Relaxed structures: P63/mmc Mg(0001) on P63/mcm Hf5Si3(0001)

19 cells of Mg(0001) on 3 of Hf5Si3(0001), with [7-810] along [1-100]; the film is strained by −0.8% and −0.8% in the plane and +0.5% along its normal. The learned potential PET-MAD placed the film on the substrate, for up to three pairs of terminations. DFT then relaxed up to 6 Å on each side of the interface, with the rest of the substrate held and the rest of the film rigid, and the same atoms of each slab alone.

The interface (Hf75Mg95Si45), relaxed in r2SCAN+rVV10:
215
Lattice="0 13.5893 0 -11.7687 -6.7946 0 0 0 38.4" pbc="T T F"
Si -9.368 -2.638 6.819
Si -4.793 0.001 6.82
Si -9.369 2.64 6.817
Si -1.523 2.64 6.817
Si -5.446 4.156 6.819
Si -8.716 6.795 6.82
Si -0.87 6.795 6.82
Si -5.446 9.435 6.817
Si -1.523 10.951 6.819
Hf -10.808 -5.135 6.887
Hf -6.888 -1.654 6.888
Hf -9.756 0.001 6.89
Hf -1.911 0.001 6.89
Hf -6.885 1.66 6.887
Hf -10.81 5.14 6.888
Hf -2.965 5.14 6.888
Hf -5.833 6.796 6.89
Hf -2.962 8.455 6.887
Hf -7.846 -4.529 7.94
Hf -3.925 -2.266 7.939
Hf -3.923 2.265 7.94
Hf -7.848 4.529 7.939
Hf -0.003 4.529 7.939
Hf 0 9.06 7.94
Si -10.233 -4.135 9.454
Si -6.309 -2.662 9.456
Hf -8.839 -1.72 9.509
Si -10.92 0 9.454
Hf -5.865 0.001 9.508
Si -3.074 0 9.454
Hf -8.839 1.718 9.509
Hf -0.993 1.718 9.509
Si -6.31 2.66 9.454
Si -10.231 4.133 9.456
Si -2.386 4.133 9.456
Hf -4.916 5.074 9.509
Hf -9.788 6.795 9.508
Si -6.997 6.794 9.454
Hf -1.942 6.795 9.508
Hf -4.916 8.513 9.509
Si -2.387 9.455 9.454
Hf -0.993 11.869 9.509
Hf -7.846 -4.531 10.813
Hf -3.924 -2.265 10.812
Hf -3.923 2.264 10.813
Hf -7.847 4.529 10.812
Hf -0.001 4.529 10.812
Hf 0 9.058 10.813
Hf -10.778 -5.079 12.199
Si -9.378 -2.654 12.199
Hf -6.855 -1.716 12.199
Hf -9.827 0 12.199
Si -4.782 0 12.199
Hf -1.981 0 12.199
Hf -6.855 1.716 12.199
Si -9.378 2.654 12.199
Si -1.532 2.654 12.199
Si -5.455 4.141 12.199
Hf -10.778 5.079 12.199
Hf -2.932 5.079 12.199
Si -8.705 6.795 12.199
Hf -5.904 6.795 12.199
Si -0.859 6.795 12.199
Hf -2.932 8.51 12.199
Si -5.455 9.448 12.199
Si -1.532 10.936 12.199
Hf -7.846 -4.53 13.563
Hf -3.923 -2.265 13.563
Hf -3.923 2.265 13.563
Hf -7.846 4.53 13.563
Hf 0 4.53 13.563
Hf 0 9.06 13.563
Si -10.232 -4.128 14.91
Si -6.309 -2.66 14.911
Hf -8.836 -1.711 14.912
Si -10.922 0.004 14.928
Hf -5.861 0.003 14.931
Si -3.072 0.006 14.929
Hf -8.836 1.714 14.93
Hf -0.994 1.722 14.93
Si -6.302 2.663 14.929
Si -10.234 4.128 14.928
Si -2.392 4.132 14.93
Hf -4.912 5.079 14.925
Hf -9.786 6.794 14.917
Si -6.994 6.793 14.911
Hf -1.944 6.797 14.931
Hf -4.911 8.512 14.916
Si -2.377 9.462 14.93
Hf -0.986 11.879 14.924
Hf -7.846 -4.529 16.302
Hf -3.922 -2.254 16.31
Hf -11.767 2.264 16.345
Hf -7.839 4.529 16.311
Hf -0.006 4.529 16.312
Hf -3.921 2.267 16.351
Hf -10.793 -5.083 17.518
Hf -6.853 -1.7 17.512
Hf -5.895 6.787 17.515
Hf -9.824 -0.003 17.556
Hf -1.982 -0.005 17.566
Hf -6.857 1.723 17.577
Hf -10.775 5.081 17.556
Hf -2.926 5.086 17.565
Hf -2.934 8.515 17.568
Si -9.381 -2.678 17.682
Si -4.763 0.015 17.722
Si -9.394 2.666 17.703
Si -1.554 2.667 17.722
Si -5.453 4.118 17.724
Si -8.688 6.806 17.672
Si -0.839 6.807 17.708
Si -5.471 9.464 17.669
Si -1.534 10.912 17.708
Hf -3.923 11.322 19.049
Hf -11.766 -2.261 19.055
Hf -7.854 4.534 19.051
Hf -7.846 9.056 19.062
Hf -11.766 2.268 19.193
Hf -3.924 2.263 19.21
Mg -8.652 -1.675 20.113
Mg -8.788 1.512 20.149
Mg -9.919 6.926 20.104
Mg -4.967 8.335 20.105
Mg -6.074 0.083 20.177
Mg -0.957 1.488 20.175
Mg -4.737 5.222 20.168
Mg -2.141 6.857 20.159
Mg -0.838 12.013 20.152
Mg -3.313 -0.297 21.233
Mg -11.083 -0.126 21.168
Mg -6.443 3.023 21.228
Mg -10.031 4.049 21.174
Mg -2.015 4.064 21.222
Mg -2.422 9.669 21.163
Mg -10.579 -3.664 21.369
Mg -5.689 -2.584 21.392
Mg -7.234 6.246 21.376
Mg -7.823 9.069 21.917
Mg -3.917 2.269 22.828
Mg -8.249 -1.02 23.248
Mg -10.656 6.962 23.249
Mg -4.594 7.689 23.226
Mg -10.076 1.597 23.595
Mg -1.414 7.956 23.583
Mg -0.242 10.863 23.595
Mg -5.154 -0.531 23.777
Mg -0.857 2.595 23.767
Mg -5.719 4.752 23.768
Mg -11.39 -1.377 23.855
Mg -1.992 -0.189 23.917
Mg -7.006 1.852 23.921
Mg -8.777 4.42 23.857
Mg -2.731 5.176 23.909
Mg -3.335 10.585 23.861
Mg -9.53 -3.804 24.122
Mg -6.369 -3.397 24.13
Mg -7.598 7.241 24.126
Mg -11.145 -3.083 26.446
Mg -8.048 -2.725 26.446
Mg -4.951 -2.368 26.446
Mg -9.906 -0.222 26.446
Mg -6.809 0.136 26.446
Mg -3.712 0.493 26.446
Mg -0.615 0.851 26.446
Mg -11.764 2.281 26.446
Mg -8.667 2.639 26.446
Mg -5.57 2.997 26.446
Mg -2.473 3.354 26.446
Mg -10.525 5.142 26.446
Mg -7.428 5.5 26.446
Mg -4.331 5.858 26.446
Mg -1.234 6.215 26.446
Mg -9.287 8.003 26.446
Mg -6.19 8.361 26.446
Mg -3.093 8.719 26.446
Mg -1.854 11.579 26.446
Mg -9.491 -3.798 29.052
Mg -6.394 -3.44 29.052
Mg -11.35 -1.295 29.052
Mg -8.253 -0.937 29.052
Mg -5.155 -0.58 29.052
Mg -2.058 -0.222 29.052
Mg -10.111 1.566 29.052
Mg -7.014 1.924 29.052
Mg -3.917 2.281 29.052
Mg -0.82 2.639 29.052
Mg -8.872 4.427 29.052
Mg -5.775 4.785 29.052
Mg -2.678 5.142 29.052
Mg -10.73 6.93 29.052
Mg -7.633 7.288 29.052
Mg -4.536 7.646 29.052
Mg -1.439 8.003 29.052
Mg -3.297 10.507 29.052
Mg -0.2 10.864 29.052
Mg -11.145 -3.083 31.679
Mg -8.048 -2.725 31.679
Mg -4.951 -2.368 31.679
Mg -9.906 -0.222 31.679
Mg -6.809 0.135 31.679
Mg -3.712 0.493 31.679
Mg -0.615 0.851 31.679
Mg -11.764 2.281 31.679
Mg -8.667 2.639 31.679
Mg -5.57 2.996 31.679
Mg -2.473 3.354 31.679
Mg -10.525 5.142 31.679
Mg -7.428 5.5 31.679
Mg -4.331 5.857 31.679
Mg -1.234 6.215 31.679
Mg -9.287 8.003 31.679
Mg -6.189 8.361 31.679
Mg -3.092 8.718 31.679
Mg -1.854 11.579 31.679

The strained slab of P63/mmc Mg(0001) alone (Mg95), relaxed in r2SCAN+rVV10:
95
Lattice="0 13.5893 0 -11.7687 -6.7946 0 0 0 24" pbc="T T F"
Mg -11.134 -3.09 6.775
Mg -8.038 -2.733 6.775
Mg -4.941 -2.373 6.773
Mg -9.896 -0.227 6.771
Mg -6.8 0.129 6.774
Mg -3.701 0.486 6.773
Mg -0.605 0.843 6.772
Mg -11.753 2.275 6.776
Mg -8.656 2.634 6.77
Mg -5.559 2.99 6.775
Mg -2.462 3.346 6.772
Mg -10.515 5.136 6.774
Mg -7.417 5.493 6.773
Mg -4.32 5.849 6.775
Mg -1.223 6.21 6.773
Mg -9.276 7.997 6.774
Mg -6.178 8.354 6.773
Mg -3.081 8.711 6.775
Mg -1.843 11.573 6.771
Mg -9.479 -3.806 9.401
Mg -6.383 -3.445 9.399
Mg -11.338 -1.301 9.399
Mg -8.241 -0.943 9.4
Mg -5.145 -0.585 9.4
Mg -2.047 -0.229 9.399
Mg -10.1 1.56 9.397
Mg -7.003 1.918 9.398
Mg -3.905 2.276 9.398
Mg -0.808 2.631 9.399
Mg -8.863 4.42 9.397
Mg -5.764 4.778 9.402
Mg -2.666 5.136 9.398
Mg -10.719 6.923 9.398
Mg -7.621 7.28 9.399
Mg -4.525 7.64 9.398
Mg -1.429 7.996 9.403
Mg -3.287 10.501 9.397
Mg -0.189 10.858 9.401
Mg -11.131 -3.09 11.998
Mg -8.034 -2.732 11.998
Mg -4.937 -2.374 11.998
Mg -9.892 -0.229 11.998
Mg -6.795 0.129 11.998
Mg -3.698 0.487 11.998
Mg -0.601 0.844 11.998
Mg -11.751 2.274 11.998
Mg -8.653 2.632 11.998
Mg -5.556 2.99 11.998
Mg -2.459 3.347 11.998
Mg -10.512 5.135 11.998
Mg -7.415 5.493 11.998
Mg -4.318 5.851 11.998
Mg -1.221 6.208 11.998
Mg -9.273 7.996 11.998
Mg -6.176 8.354 11.998
Mg -3.079 8.712 11.998
Mg -1.84 11.572 11.998
Mg -9.478 -3.805 14.604
Mg -6.381 -3.447 14.604
Mg -11.336 -1.302 14.604
Mg -8.239 -0.944 14.604
Mg -5.142 -0.586 14.604
Mg -2.045 -0.229 14.604
Mg -10.097 1.559 14.604
Mg -7 1.917 14.604
Mg -3.903 2.275 14.604
Mg -0.806 2.632 14.604
Mg -8.858 4.42 14.604
Mg -5.761 4.778 14.604
Mg -2.664 5.135 14.604
Mg -10.716 6.923 14.604
Mg -7.62 7.281 14.604
Mg -4.522 7.639 14.604
Mg -1.425 7.996 14.604
Mg -3.284 10.5 14.604
Mg -0.187 10.857 14.604
Mg -11.131 -3.09 17.23
Mg -8.034 -2.732 17.23
Mg -4.937 -2.375 17.23
Mg -9.892 -0.229 17.23
Mg -6.795 0.129 17.23
Mg -3.698 0.486 17.23
Mg -0.601 0.844 17.23
Mg -11.75 2.274 17.23
Mg -8.653 2.632 17.23
Mg -5.556 2.989 17.23
Mg -2.459 3.347 17.23
Mg -10.512 5.135 17.23
Mg -7.415 5.493 17.23
Mg -4.318 5.85 17.23
Mg -1.221 6.208 17.23
Mg -9.273 7.996 17.23
Mg -6.176 8.354 17.23
Mg -3.079 8.711 17.23
Mg -1.84 11.572 17.23

The interface (Hf75Mg95Si45), relaxed in r2SCAN+rVV10:
215
Lattice="0 13.5893 0 -11.7687 -6.7946 0 0 0 38.4" pbc="T T F"
Hf -7.848 -4.519 6.532
Hf -3.925 2.276 6.532
Hf -0.002 9.07 6.532
Si -9.364 -2.714 7.838
Si -4.731 0.045 7.827
Si -9.438 2.673 7.832
Si -1.593 2.673 7.832
Si -5.441 4.081 7.838
Si -8.653 6.84 7.827
Si -0.808 6.84 7.827
Si -5.516 9.468 7.832
Si -1.518 10.876 7.838
Hf -10.805 -5.129 8.025
Hf -6.888 -1.657 8.027
Hf -9.764 0.002 8.027
Hf -1.918 0.002 8.027
Hf -6.882 1.666 8.025
Hf -10.811 5.138 8.027
Hf -2.965 5.138 8.027
Hf -5.841 6.796 8.027
Hf -2.959 8.46 8.025
Hf -3.927 -2.263 9.037
Hf -7.85 4.531 9.037
Hf -0.004 4.531 9.037
Hf -3.922 2.264 9.244
Hf -7.845 9.058 9.244
Hf 0.001 9.058 9.244
Si -10.254 -4.13 10.589
Si -6.296 -2.646 10.589
Hf -8.84 -1.729 10.593
Si -10.912 -0.02 10.589
Hf -5.857 0.004 10.594
Si -3.067 -0.02 10.589
Hf -8.846 1.721 10.594
Hf -1 1.721 10.594
Si -6.331 2.664 10.589
Si -10.219 4.148 10.589
Si -2.373 4.148 10.589
Hf -4.917 5.066 10.593
Hf -9.78 6.799 10.594
Si -6.989 6.774 10.589
Hf -1.934 6.799 10.594
Hf -4.923 8.516 10.594
Si -2.408 9.459 10.589
Hf -0.994 11.861 10.593
Hf -3.925 -2.265 11.934
Hf -7.848 4.529 11.934
Hf -0.002 4.529 11.934
Hf -7.846 -4.531 11.954
Hf -3.923 2.263 11.954
Hf -0.001 9.058 11.954
Hf -10.778 -5.079 13.319
Si -9.378 -2.654 13.319
Hf -6.855 -1.716 13.319
Hf -9.827 0 13.319
Si -4.782 0 13.319
Hf -1.981 0 13.319
Hf -6.855 1.716 13.319
Si -9.378 2.654 13.319
Si -1.532 2.654 13.319
Si -5.455 4.141 13.319
Hf -10.778 5.079 13.319
Hf -2.932 5.079 13.319
Si -8.705 6.795 13.319
Hf -5.904 6.795 13.319
Si -0.859 6.795 13.319
Hf -2.932 8.51 13.319
Si -5.455 9.448 13.319
Si -1.532 10.936 13.319
Hf -7.847 -4.53 14.676
Hf -3.918 -2.256 14.704
Hf -3.923 2.264 14.7
Hf -7.838 4.523 14.704
Hf -0.008 4.527 14.704
Hf -0.001 9.061 14.684
Si -10.256 -4.114 16.048
Si -6.282 -2.652 16.049
Hf -8.834 -1.708 16.012
Si -10.939 -0.015 16.044
Hf -5.856 0.007 16.049
Hf -8.836 1.711 16.036
Si -10.205 4.13 16.047
Hf -9.788 6.793 16.013
Hf -1.949 6.801 16.044
Hf -4.91 8.511 16.017
Si -2.393 9.484 16.045
Hf -0.979 11.885 16.042
Si -3.077 -0.006 16.069
Hf -1.005 1.722 16.051
Si -6.31 2.665 16.06
Si -2.381 4.132 16.07
Hf -4.908 5.067 16.05
Si -6.997 6.764 16.051
Hf -7.847 9.057 17.357
Hf 0 9.076 17.419
Hf -3.927 2.266 17.485
Hf -3.904 -2.238 17.616
Hf -7.809 4.496 17.614
Hf -0.033 4.524 17.618
Hf -10.801 -5.153 18.62
Hf -6.9 -1.684 18.62
Hf -9.794 -0.004 18.583
Hf -1.949 0.017 18.646
Hf -10.781 5.085 18.621
Hf -5.826 6.799 18.613
Hf -2.935 8.511 18.622
Hf -6.855 1.671 18.651
Hf -2.951 5.104 18.653
Si -9.418 -2.7 18.786
Si -9.407 2.651 18.809
Si -8.652 6.783 18.759
Si -0.832 6.848 18.782
Si -5.476 9.489 18.774
Si -1.516 10.909 18.849
Si -4.738 0.011 18.892
Si -1.573 2.684 18.908
Si -5.452 4.089 18.921
Hf -7.851 9.046 19.986
Hf -11.753 2.263 20.203
Hf -3.926 2.235 20.388
Mg -11.372 -0.711 21.117
Mg -9.024 1.147 21.238
Mg -8.518 -1.75 21.256
Mg -6.211 0.184 21.272
Mg -1.056 1.291 21.289
Mg -9.407 4.041 21.264
Mg -4.519 5.24 21.27
Mg -9.962 7.061 21.259
Mg -2.27 7.202 21.253
Mg -5.065 8.171 21.278
Mg -2.706 10.129 21.322
Mg -0.431 11.97 21.293
Mg -10.602 -3.661 21.435
Mg -5.71 -2.671 21.414
Mg -3.361 -0.607 21.362
Mg -6.62 3.121 21.419
Mg -1.797 4.162 21.411
Mg -7.254 6.186 21.376
Mg -7.86 8.971 22.597
Mg -0.115 8.881 23.337
Mg -2.636 1.058 23.941
Mg -3.855 3.837 23.879
Mg -11.304 -6.113 24.034
Mg -4.456 -1.455 24.033
Mg -10.544 -0.702 24.034
Mg -5.665 1.432 23.997
Mg -5.128 6.734 24.044
Mg -7.489 -1.102 24.057
Mg -8.759 1.856 24.097
Mg -0.707 3.485 24.077
Mg -6.979 4.316 24.072
Mg -10.188 4.634 24.12
Mg -1.926 6.278 24.073
Mg -3.171 9.097 24.108
Mg -1.483 11.722 24.071
Mg -8.29 6.953 24.322
Mg -9.508 -3.48 24.371
Mg -6.048 9.678 24.378
Mg -11.063 -4.343 26.699
Mg -6.108 -2.197 26.699
Mg -9.205 -1.839 26.699
Mg -1.152 -0.051 26.699
Mg -4.249 0.306 26.699
Mg -7.346 0.664 26.699
Mg -10.444 1.022 26.699
Mg -2.391 2.81 26.699
Mg -5.488 3.167 26.699
Mg -8.585 3.525 26.699
Mg -11.682 3.882 26.699
Mg -0.533 5.313 26.699
Mg -3.63 5.67 26.699
Mg -6.727 6.028 26.699
Mg -9.824 6.386 26.699
Mg -1.772 8.174 26.699
Mg -4.869 8.531 26.699
Mg -7.966 8.889 26.699
Mg -3.011 11.035 26.699
Mg -11.27 -6.132 29.305
Mg -9.412 -3.629 29.305
Mg -4.457 -1.483 29.305
Mg -7.554 -1.126 29.305
Mg -10.651 -0.768 29.305
Mg -2.599 1.02 29.305
Mg -5.696 1.378 29.305
Mg -8.793 1.735 29.305
Mg -0.74 3.523 29.305
Mg -3.837 3.881 29.305
Mg -6.934 4.239 29.305
Mg -10.031 4.596 29.305
Mg -1.979 6.384 29.305
Mg -5.076 6.742 29.305
Mg -8.173 7.099 29.305
Mg -0.121 8.887 29.305
Mg -3.218 9.245 29.305
Mg -6.315 9.603 29.305
Mg -1.36 11.748 29.305
Mg -11.063 -4.343 31.932
Mg -6.107 -2.197 31.932
Mg -9.204 -1.84 31.932
Mg -1.152 -0.051 31.932
Mg -4.249 0.306 31.932
Mg -7.346 0.664 31.932
Mg -10.443 1.021 31.932
Mg -2.391 2.809 31.932
Mg -5.488 3.167 31.932
Mg -8.585 3.525 31.932
Mg -11.682 3.882 31.932
Mg -0.533 5.313 31.932
Mg -3.63 5.67 31.932
Mg -6.727 6.028 31.932
Mg -9.824 6.386 31.932
Mg -1.772 8.174 31.932
Mg -4.869 8.531 31.932
Mg -7.966 8.889 31.932
Mg -3.01 11.034 31.932

The interface (Hf75Mg95Si45), relaxed in r2SCAN+rVV10:
215
Lattice="0 13.5893 0 -11.7687 -6.7946 0 0 0 38.4" pbc="T T F"
Hf -7.843 -4.52 6.662
Hf -3.93 -2.26 6.662
Hf -11.766 2.274 6.662
Hf -3.92 2.274 6.662
Hf -7.853 4.535 6.662
Hf -0.007 4.535 6.662
Si -9.402 -2.691 7.982
Si -4.733 0.004 7.978
Si -9.398 2.695 7.982
Si -1.552 2.695 7.982
Si -5.479 4.103 7.982
Si -8.656 6.798 7.978
Si -0.81 6.798 7.978
Si -5.475 9.489 7.982
Si -1.556 10.898 7.982
Hf -10.787 -5.098 8.196
Hf -6.867 -1.69 8.195
Hf -9.805 0.003 8.198
Hf -1.959 0.003 8.198
Hf -6.864 1.697 8.196
Hf -10.79 5.105 8.195
Hf -2.944 5.105 8.195
Hf -5.882 6.797 8.198
Hf -2.941 8.491 8.196
Hf -3.924 -2.264 9.384
Hf -11.767 2.264 9.384
Hf -3.921 2.264 9.384
Hf -7.847 4.53 9.384
Hf -0.001 4.53 9.384
Hf -7.844 9.058 9.384
Si -10.237 -4.142 10.799
Si -6.313 -2.653 10.803
Hf -8.841 -1.724 10.795
Si -10.907 -0.001 10.803
Hf -5.858 0 10.796
Si -3.062 -0.001 10.803
Hf -8.841 1.722 10.796
Hf -0.995 1.722 10.796
Si -6.314 2.652 10.799
Si -10.236 4.141 10.803
Si -2.39 4.141 10.803
Hf -4.918 5.07 10.795
Hf -9.78 6.795 10.796
Si -6.984 6.794 10.803
Hf -1.935 6.795 10.796
Hf -4.918 8.517 10.796
Si -2.391 9.447 10.799
Hf -0.995 11.865 10.795
Hf -7.846 -4.53 12.157
Hf -3.923 -2.265 12.157
Hf -3.923 2.265 12.157
Hf -7.846 4.53 12.157
Hf 0 4.53 12.157
Hf 0 9.06 12.157
Hf -10.778 -5.079 13.521
Si -9.378 -2.654 13.521
Hf -6.855 -1.716 13.521
Hf -9.827 0 13.521
Si -4.782 0 13.521
Hf -1.981 0 13.521
Hf -6.855 1.716 13.521
Si -9.378 2.654 13.521
Si -1.532 2.654 13.521
Si -5.455 4.141 13.521
Hf -10.778 5.079 13.521
Hf -2.932 5.079 13.521
Si -8.705 6.795 13.521
Hf -5.904 6.795 13.521
Si -0.859 6.795 13.521
Hf -2.932 8.51 13.521
Si -5.455 9.448 13.521
Si -1.532 10.936 13.521
Hf -7.852 -4.529 14.915
Hf -11.764 2.269 14.916
Hf -3.922 2.26 14.915
Hf -7.851 4.534 14.914
Hf -0.001 4.522 14.915
Hf -3.916 11.325 14.915
Hf -8.821 -1.695 16.18
Hf -5.883 0.003 16.173
Hf -8.828 1.701 16.176
Si -10.217 -4.101 16.295
Si -6.303 -2.661 16.253
Si -10.918 -0.006 16.256
Si -3.102 -0.003 16.3
Hf -1 1.726 16.253
Si -6.311 2.668 16.253
Si -10.214 4.11 16.297
Si -2.395 4.127 16.257
Hf -4.918 5.084 16.257
Hf -9.779 6.801 16.257
Si -6.995 6.806 16.256
Hf -1.93 6.788 16.253
Hf -4.908 8.519 16.252
Si -2.372 9.453 16.25
Hf -0.988 11.866 16.251
Hf -3.966 2.322 17.782
Hf -0.061 4.545 17.778
Hf -7.793 4.577 17.769
Hf -0.026 9 17.785
Hf -7.78 9.068 17.784
Hf -3.901 11.253 17.77
Si -9.408 -2.658 18.733
Si -4.756 -0.028 18.723
Si -9.36 2.686 18.73
Hf -2.984 5.13 18.835
Hf -5.835 6.805 18.84
Hf -2.959 8.428 18.823
Hf -10.833 -5.055 18.862
Hf -6.908 -1.67 18.868
Hf -1.986 -0.062 18.869
Hf -9.755 0.023 18.865
Hf -6.872 1.631 18.864
Si -1.589 2.617 18.936
Hf -10.722 5.099 18.869
Si -8.708 6.863 18.942
Si -1.468 10.905 18.945
Si -5.5 4.117 19.117
Si -0.824 6.771 19.098
Si -5.445 9.489 19.101
Mg -0.385 3.896 20.995
Mg -8.184 5.157 20.978
Mg -3.225 11.281 20.967
Mg -3.519 3.08 21.053
Mg -7.339 8.28 21.06
Mg -0.921 8.986 21.052
Mg -9.15 -2.82 21.363
Mg -7.851 -0.008 21.372
Mg -4.762 0.272 21.36
Mg -9.636 2.527 21.363
Mg -1.427 1.004 21.548
Mg -5.131 5.569 21.512
Mg -2.269 6.347 21.503
Mg -10.191 7.509 21.539
Mg -4.381 8.433 21.497
Mg -0.182 11.849 21.538
Mg -6.111 -2.573 21.694
Mg -10.945 -0.243 21.684
Mg -6.497 2.782 21.691
Mg -2.066 4.255 23.807
Mg -7.055 6.436 23.811
Mg -2.676 9.672 23.803
Mg -8.848 -4.661 23.945
Mg -3.335 1.46 23.943
Mg -11.385 3.184 23.941
Mg -10.77 -2.153 23.997
Mg -4.541 -1.456 23.991
Mg -8.257 3.592 23.987
Mg -7.713 -1.776 24.079
Mg -9.461 0.754 24.077
Mg -6.398 1.001 24.08
Mg -0.158 1.808 24.06
Mg -5.142 3.929 24.078
Mg -10.137 6.013 24.058
Mg -3.935 6.785 24.105
Mg -0.846 7.173 24.07
Mg -5.812 9.265 24.073
Mg -1.503 12.549 24.059
Mg -10.331 -5.729 26.606
Mg -9.092 -2.868 26.606
Mg -5.995 -2.511 26.606
Mg -10.951 -0.365 26.606
Mg -7.854 -0.007 26.606
Mg -4.757 0.35 26.606
Mg -1.66 0.708 26.606
Mg -9.712 2.496 26.606
Mg -6.615 2.853 26.606
Mg -3.518 3.211 26.606
Mg -0.421 3.569 26.606
Mg -11.57 4.999 26.606
Mg -8.473 5.357 26.606
Mg -5.376 5.714 26.606
Mg -2.279 6.072 26.606
Mg -7.234 8.218 26.606
Mg -4.137 8.575 26.606
Mg -1.04 8.933 26.606
Mg -2.898 11.436 26.606
Mg -8.885 -4.658 29.213
Mg -10.743 -2.155 29.213
Mg -7.646 -1.797 29.213
Mg -4.55 -1.439 29.213
Mg -9.505 0.706 29.213
Mg -6.408 1.064 29.213
Mg -3.311 1.422 29.213
Mg -0.214 1.779 29.213
Mg -11.363 3.21 29.213
Mg -8.266 3.567 29.213
Mg -5.169 3.925 29.213
Mg -2.072 4.282 29.213
Mg -10.124 6.07 29.213
Mg -7.027 6.428 29.213
Mg -3.93 6.786 29.213
Mg -0.833 7.143 29.213
Mg -5.788 9.289 29.213
Mg -2.691 9.647 29.213
Mg -1.452 12.508 29.213
Mg -10.332 -5.729 31.839
Mg -9.093 -2.869 31.839
Mg -5.996 -2.511 31.839
Mg -10.951 -0.365 31.839
Mg -7.854 -0.008 31.839
Mg -4.757 0.35 31.839
Mg -1.66 0.708 31.839
Mg -9.712 2.496 31.839
Mg -6.615 2.853 31.839
Mg -3.518 3.211 31.839
Mg -0.421 3.568 31.839
Mg -11.57 4.999 31.839
Mg -8.473 5.356 31.839
Mg -5.376 5.714 31.839
Mg -2.279 6.072 31.839
Mg -7.235 8.217 31.839
Mg -4.138 8.575 31.839
Mg -1.04 8.933 31.839
Mg -2.899 11.436 31.839
